Relaxed structures: Cu(111) on LaAlO3(10−14) (rhombohedral perovskite structure)

The metal film is strained to fit the substrate, and the learned potential PET-MAD placed it. DFT then relaxed the substrate's upper half and the film's two nearest planes, with the rest of the film rigid.

The interface (16 Al, 60 Cu, 16 La and 48 O atoms), relaxed in r2SCAN+rVV10:
140
Lattice="-6.1739 -4.3695 0 6.185 -8.7391 0 0 0 29.2849" pbc="T T F"
O -0.94 -11.727 5.5
O 0.993 -7.912 5.5
O -4.033 -7.357 5.5
O -2.1 -3.542 5.5
La 0.005 -9.826 6.442
La 3.1 -7.653 6.442
La -3.088 -5.456 6.442
La 0.007 -3.283 6.442
O 4.621 -9.794 6.476
O -1.509 -7.679 6.476
O 1.528 -5.425 6.476
O -4.602 -3.309 6.476
Al -0.106 -12.923 6.59
Al -3.198 -8.553 6.59
Al 0.142 -6.727 6.59
Al -2.95 -2.358 6.59
O 2.24 -9.774 7.612
O 3.891 -5.561 7.612
O -0.852 -5.405 7.612
O 0.799 -1.192 7.612
O -0.627 -12.09 8.087
O -3.719 -7.72 8.087
O 0.755 -7.495 8.087
O -2.338 -3.126 8.087
Al -1.525 -10.909 9.183
O -0.041 -9.735 9.175
Al 1.569 -8.734 9.183
O 3.17 -7.725 9.175
La -1.523 -7.638 9.212
Al -4.617 -6.54 9.183
La 1.563 -5.452 9.212
O -3.133 -5.365 9.175
Al -1.523 -4.365 9.183
O 0.077 -3.355 9.175
La -4.616 -3.268 9.212
La -1.53 -1.082 9.212
O 2.301 -9.94 10.459
O -0.791 -5.57 10.459
O 3.755 -5.448 10.459
O 0.663 -1.079 10.459
O -0.699 -11.88 10.608
O 0.928 -7.633 10.608
O -3.792 -7.511 10.608
O -2.165 -3.263 10.608
La 0.028 -9.814 11.846
La -3.064 -5.444 11.838
La 0.026 -3.263 11.843
Al 3.118 -10.9 11.884
O 4.599 -9.721 11.885
Al -3.057 -8.728 11.885
O -1.449 -7.721 11.884
La 3.118 -7.631 11.852
Al 0.027 -6.534 11.882
O 1.511 -5.356 11.886
Al -6.151 -4.357 11.881
O -4.544 -3.348 11.885
O 2.217 -9.73 13.002
O 3.926 -5.588 13.007
O -0.874 -5.363 12.991
O 0.833 -1.222 12.989
O -0.616 -12.079 13.456
O -3.704 -7.713 13.455
O 0.765 -7.482 13.461
O -2.325 -3.109 13.454
Al -4.68 -6.427 14.44
Al -1.441 -4.457 14.44
Al -1.589 -10.79 14.467
O 0.003 -9.762 14.514
Al 1.651 -8.834 14.464
O 3.155 -7.67 14.502
O -3.089 -5.391 14.491
O 0.067 -3.303 14.49
La 4.667 -9.795 14.639
La -1.497 -7.625 14.616
La 1.572 -5.429 14.642
La -4.596 -3.268 14.612
O 2.465 -10.023 15.583
O -2.429 -9.626 15.597
O -0.639 -5.622 15.573
O -5.517 -5.276 15.562
Cu 2.449 -10.634 17.484
Cu -2.544 -8.918 17.479
Cu -0.867 -5.132 17.473
Cu 0.774 -1.312 17.479
Cu 0.316 -12.088 17.647
Cu -0.03 -9.769 17.554
Cu 1.988 -8.291 17.58
Cu 4.09 -6.888 17.559
Cu -2.954 -6.585 17.626
Cu -3.322 -4.232 17.638
Cu 1.199 -3.656 17.619
Cu -1.298 -2.792 17.627
Cu 4.484 -9.185 17.728
Cu -0.442 -7.467 17.669
Cu 1.581 -5.999 17.734
Cu 1.036 -10.75 19.613
Cu -1.452 -9.87 19.61
Cu -1.888 -7.56 19.636
Cu -4.363 -6.656 19.633
Cu -2.256 -5.216 19.628
Cu -4.758 -4.346 19.638
Cu -0.229 -3.78 19.629
Cu -2.711 -2.87 19.637
Cu -0.6 -1.44 19.645
Cu 3.044 -9.3 19.662
Cu 0.615 -8.427 19.656
Cu 5.125 -7.832 19.686
Cu 2.694 -6.968 19.659
Cu 0.156 -6.088 19.686
Cu 2.267 -4.629 19.651
Cu -0.383 -10.858 21.699
Cu 1.675 -9.401 21.699
Cu -0.797 -8.527 21.699
Cu 3.733 -7.945 21.699
Cu -3.269 -7.654 21.699
Cu 1.261 -7.071 21.699
Cu -1.211 -6.197 21.699
Cu 3.319 -5.614 21.699
Cu -3.683 -5.323 21.699
Cu 0.847 -4.74 21.699
Cu -1.625 -3.866 21.699
Cu -4.096 -2.993 21.699
Cu 0.433 -2.41 21.699
Cu -2.038 -1.536 21.699
Cu 0.02 -0.08 21.699
Cu 0.579 -11.926 23.755
Cu 2.637 -10.469 23.755
Cu 0.165 -9.595 23.755
Cu 4.695 -9.013 23.755
Cu -2.307 -8.722 23.755
Cu 2.223 -8.139 23.755
Cu -0.249 -7.265 23.755
Cu 4.281 -6.682 23.755
Cu -2.721 -6.391 23.755
Cu 1.809 -5.809 23.755
Cu -5.193 -5.517 23.755
Cu -0.663 -4.935 23.755
Cu -3.135 -4.061 23.755
Cu 1.395 -3.478 23.755
Cu -1.077 -2.604 23.755

The substrate's slab alone (16 Al, 16 La and 48 O atoms), relaxed in r2SCAN+rVV10:
80
Lattice="-6.1739 -4.3695 0 6.185 -8.7391 0 0 0 29.2849" pbc="T T F"
O -0.94 -11.727 5.5
O 0.993 -7.912 5.5
O -4.033 -7.357 5.5
O -2.1 -3.542 5.5
La 0.005 -9.826 6.442
La 3.1 -7.653 6.442
La -3.088 -5.456 6.442
La 0.007 -3.283 6.442
O 4.621 -9.794 6.476
O -1.509 -7.679 6.476
O 1.528 -5.425 6.476
O -4.602 -3.309 6.476
Al -0.106 -12.923 6.59
Al -3.198 -8.553 6.59
Al 0.142 -6.727 6.59
Al -2.95 -2.358 6.59
O 2.24 -9.774 7.612
O 3.891 -5.561 7.612
O -0.852 -5.405 7.612
O 0.799 -1.192 7.612
O -0.627 -12.09 8.087
O -3.719 -7.72 8.087
O 0.755 -7.495 8.087
O -2.338 -3.126 8.087
Al -1.525 -10.909 9.183
O -0.041 -9.735 9.175
Al 1.569 -8.734 9.183
O 3.17 -7.725 9.175
La -1.523 -7.638 9.212
Al -4.617 -6.54 9.183
La 1.563 -5.452 9.212
O -3.133 -5.365 9.175
Al -1.523 -4.365 9.183
O 0.077 -3.355 9.175
La -4.616 -3.268 9.212
La -1.53 -1.082 9.212
O 2.301 -9.94 10.459
O -0.791 -5.57 10.459
O 3.755 -5.448 10.459
O 0.663 -1.079 10.459
O -0.699 -11.88 10.608
O 0.928 -7.633 10.608
O -3.792 -7.511 10.608
O -2.165 -3.263 10.608
Al 0.031 -13.087 11.883
La 0.031 -9.814 11.854
O 4.605 -9.727 11.891
Al -3.061 -8.717 11.883
O -1.451 -7.716 11.891
La 3.119 -7.631 11.854
Al 0.033 -6.542 11.883
La -3.061 -5.445 11.854
O 1.512 -5.357 11.891
O -4.544 -3.347 11.891
La 0.027 -3.262 11.854
Al -3.059 -2.173 11.883
O 2.228 -9.731 12.978
O 3.928 -5.587 12.978
O -0.865 -5.362 12.978
O 0.835 -1.217 12.978
O -0.64 -12.048 13.454
O -3.732 -7.678 13.454
O 0.79 -7.521 13.454
O -2.303 -3.151 13.454
Al -1.635 -10.726 14.474
Al 1.706 -8.899 14.474
Al -4.727 -6.356 14.474
Al -1.387 -4.53 14.474
O 0.017 -9.774 14.587
La 4.674 -9.8 14.624
O 3.153 -7.658 14.588
La -1.497 -7.628 14.623
O -3.075 -5.404 14.587
La 1.581 -5.431 14.624
La -4.59 -3.258 14.623
O 0.06 -3.288 14.588
O 2.54 -10.095 15.565
O -2.485 -9.542 15.565
O -0.553 -5.725 15.565
O -5.577 -5.172 15.565

The strained film alone (60 Cu atoms), relaxed in r2SCAN+rVV10:
60
Lattice="-6.1739 -4.3695 0 6.185 -8.7391 0 0 0 29.2849" pbc="T T F"
Cu -0.276 -12.299 17.791
Cu 1.782 -10.843 17.791
Cu -0.69 -9.969 17.791
Cu 3.84 -9.386 17.791
Cu 1.368 -8.512 17.791
Cu -1.104 -7.638 17.791
Cu 3.426 -7.056 17.791
Cu -3.576 -6.764 17.791
Cu 0.954 -6.182 17.791
Cu -1.518 -5.308 17.791
Cu 3.012 -4.725 17.791
Cu -3.989 -4.434 17.791
Cu 0.54 -3.851 17.791
Cu -1.931 -2.977 17.791
Cu 0.127 -1.521 17.791
Cu 0.389 -10.952 19.837
Cu -2.083 -10.078 19.837
Cu 2.447 -9.495 19.837
Cu -0.025 -8.621 19.837
Cu 4.505 -8.039 19.837
Cu -2.497 -7.748 19.837
Cu 2.033 -7.165 19.837
Cu -0.439 -6.291 19.837
Cu -2.911 -5.417 19.837
Cu 1.619 -4.834 19.837
Cu -5.382 -4.543 19.837
Cu -0.853 -3.96 19.837
Cu -3.324 -3.087 19.837
Cu 1.205 -2.504 19.837
Cu -1.266 -1.63 19.837
Cu 1.454 -11.942 21.895
Cu -1.017 -11.068 21.895
Cu 3.513 -10.485 21.895
Cu 1.041 -9.611 21.895
Cu 5.57 -9.029 21.895
Cu -1.431 -8.737 21.895
Cu 3.099 -8.155 21.895
Cu 0.627 -7.281 21.895
Cu -1.845 -6.407 21.895
Cu 2.685 -5.824 21.895
Cu -4.317 -5.533 21.895
Cu 0.213 -4.95 21.895
Cu -2.259 -4.077 21.895
Cu 2.271 -3.494 21.895
Cu -0.201 -2.62 21.895
Cu -0.055 -12.136 23.951
Cu 2.003 -10.679 23.951
Cu -0.469 -9.806 23.951
Cu 4.061 -9.223 23.951
Cu -2.941 -8.932 23.951
Cu 1.589 -8.349 23.951
Cu -0.883 -7.475 23.951
Cu 3.647 -6.892 23.951
Cu -3.355 -6.601 23.951
Cu 1.175 -6.019 23.951
Cu -1.297 -5.145 23.951
Cu -3.769 -4.271 23.951
Cu 0.761 -3.688 23.951
Cu -1.711 -2.814 23.951
Cu 0.347 -1.358 23.951
